Relaxed point defects in Mg5Te4S (I-4m2)

Each is one defect in a periodic cell, named by the atoms that it adds and removes. Nearby atoms may have rearranged, and its site needn't be the most stable one. Unless it was free, the lattice is the bulk crystal's, which may come from another functional.

One interstitial Mg atom (Mg51S10Te40, charge +2), relaxed in r2SCAN+rVV10:
101
Lattice="13.4013 -4.4671 0 -4.4671 -13.4013 0 2.2335 2.2335 -15.4649" pbc="T T T"
Mg 6.696 -11.163 -15.444
Mg 11.159 -11.189 -15.442
Mg 2.209 -6.704 -15.446
Mg 11.16 -6.707 -15.423
Mg 11.17 -2.234 -15.426
Te 6.513 -4.469 -13.923
Te 2.423 0.008 -13.916
Te 6.722 -13.407 -13.799
Te 11.165 -13.414 -13.768
Te 2.235 -8.943 -13.808
Te 6.706 -8.932 -13.773
Te 11.144 -8.939 -13.8
Te 2.171 -4.446 -13.796
Te 6.761 -0.017 -13.805
Te 11.169 -4.471 -13.621
Mg 8.652 -4.464 -12.314
Mg 13.683 -4.477 -12.312
Mg 4.512 -13.394 -12.163
Mg 8.928 -13.388 -12.155
Mg 4.453 -8.949 -12.151
Mg 8.941 -8.949 -12.154
Mg -0.05 -4.476 -12.156
Mg 0.019 -8.924 -12.149
Mg 4.379 -4.481 -12.132
Mg 4.561 0.015 -12.131
Te 8.842 -15.717 -10.497
Te -0.016 -11.158 -10.5
Te 4.455 -11.19 -10.505
Te 8.934 -11.17 -10.501
Te 0.013 -6.683 -10.501
Te 4.486 -6.713 -10.504
Te 9.031 -6.621 -10.494
Te 13.299 -6.625 -10.489
Mg 11.169 -4.472 -10.485
Te 9.029 -2.314 -10.5
Te 4.464 -2.233 -10.506
Mg -2.226 -11.194 -8.86
Mg 2.227 -11.159 -8.859
Mg 11.179 -11.242 -8.889
Mg 6.688 -11.102 -8.89
Mg 2.245 -6.711 -8.861
Mg 6.695 -6.679 -8.863
Mg 2.235 -2.234 -8.861
Mg 6.697 -2.231 -8.865
Mg 6.705 -15.393 -8.67
Mg 11.158 -6.934 -8.646
S 11.165 -4.461 -7.892
S 2.257 -13.409 -7.741
S -2.245 -8.973 -7.722
S 2.235 -8.934 -7.715
S 6.707 -8.902 -7.729
S 2.217 -4.462 -7.741
S 6.682 -4.454 -7.748
S 2.253 -0.014 -7.74
S 6.706 -13.256 -7.607
S 11.161 -9.086 -7.61
Mg 0.026 -13.412 -6.573
Mg 0.002 -8.954 -6.564
Mg 4.465 -8.922 -6.563
Mg 4.447 -4.457 -6.572
Mg 8.872 -4.451 -6.594
Mg 13.457 -4.467 -6.594
Mg 8.978 -13.356 -6.489
Mg 4.431 -13.342 -6.486
Mg 8.886 -8.996 -6.501
Mg 0.038 -4.534 -6.496
Te 8.9 -15.658 -4.964
Te -0.007 -11.187 -4.955
Te 4.481 -6.687 -4.951
Te 8.961 -6.684 -4.989
Te -0.029 -2.224 -4.984
Te 8.961 -2.243 -4.962
Te 4.46 -11.119 -4.884
Te -0.007 -6.753 -4.889
Te 4.485 -2.234 -4.943
Te 8.926 -11.17 -4.834
Mg 6.695 -15.644 -3.267
Mg -2.234 -11.161 -3.324
Mg 2.201 -11.182 -3.285
Mg 2.258 -6.731 -3.301
Mg 6.713 -6.697 -3.326
Mg 11.165 -6.692 -3.295
Mg 6.718 -2.255 -3.293
Mg 2.23 -2.204 -3.338
Mg 6.678 -11.164 -3.222
Mg 11.176 -11.163 -3.225
Te -2.202 -13.388 -1.674
Te 2.234 -4.455 -1.714
Te 2.25 -13.425 -1.648
Te 6.692 -13.417 -1.615
Te -2.253 -8.958 -1.63
Te 2.195 -8.951 -1.643
Te 6.713 -8.892 -1.614
Te 11.148 -8.898 -1.607
Te 6.732 -4.496 -1.634
Te 11.159 -4.483 -1.613
Mg 4.45 -4.422 -0.064
Mg 0.021 -13.404 -0.001
Mg -4.426 -13.337 -0.044
Mg 4.435 -8.999 -0.04
Mg 0.031 -4.505 -0.049
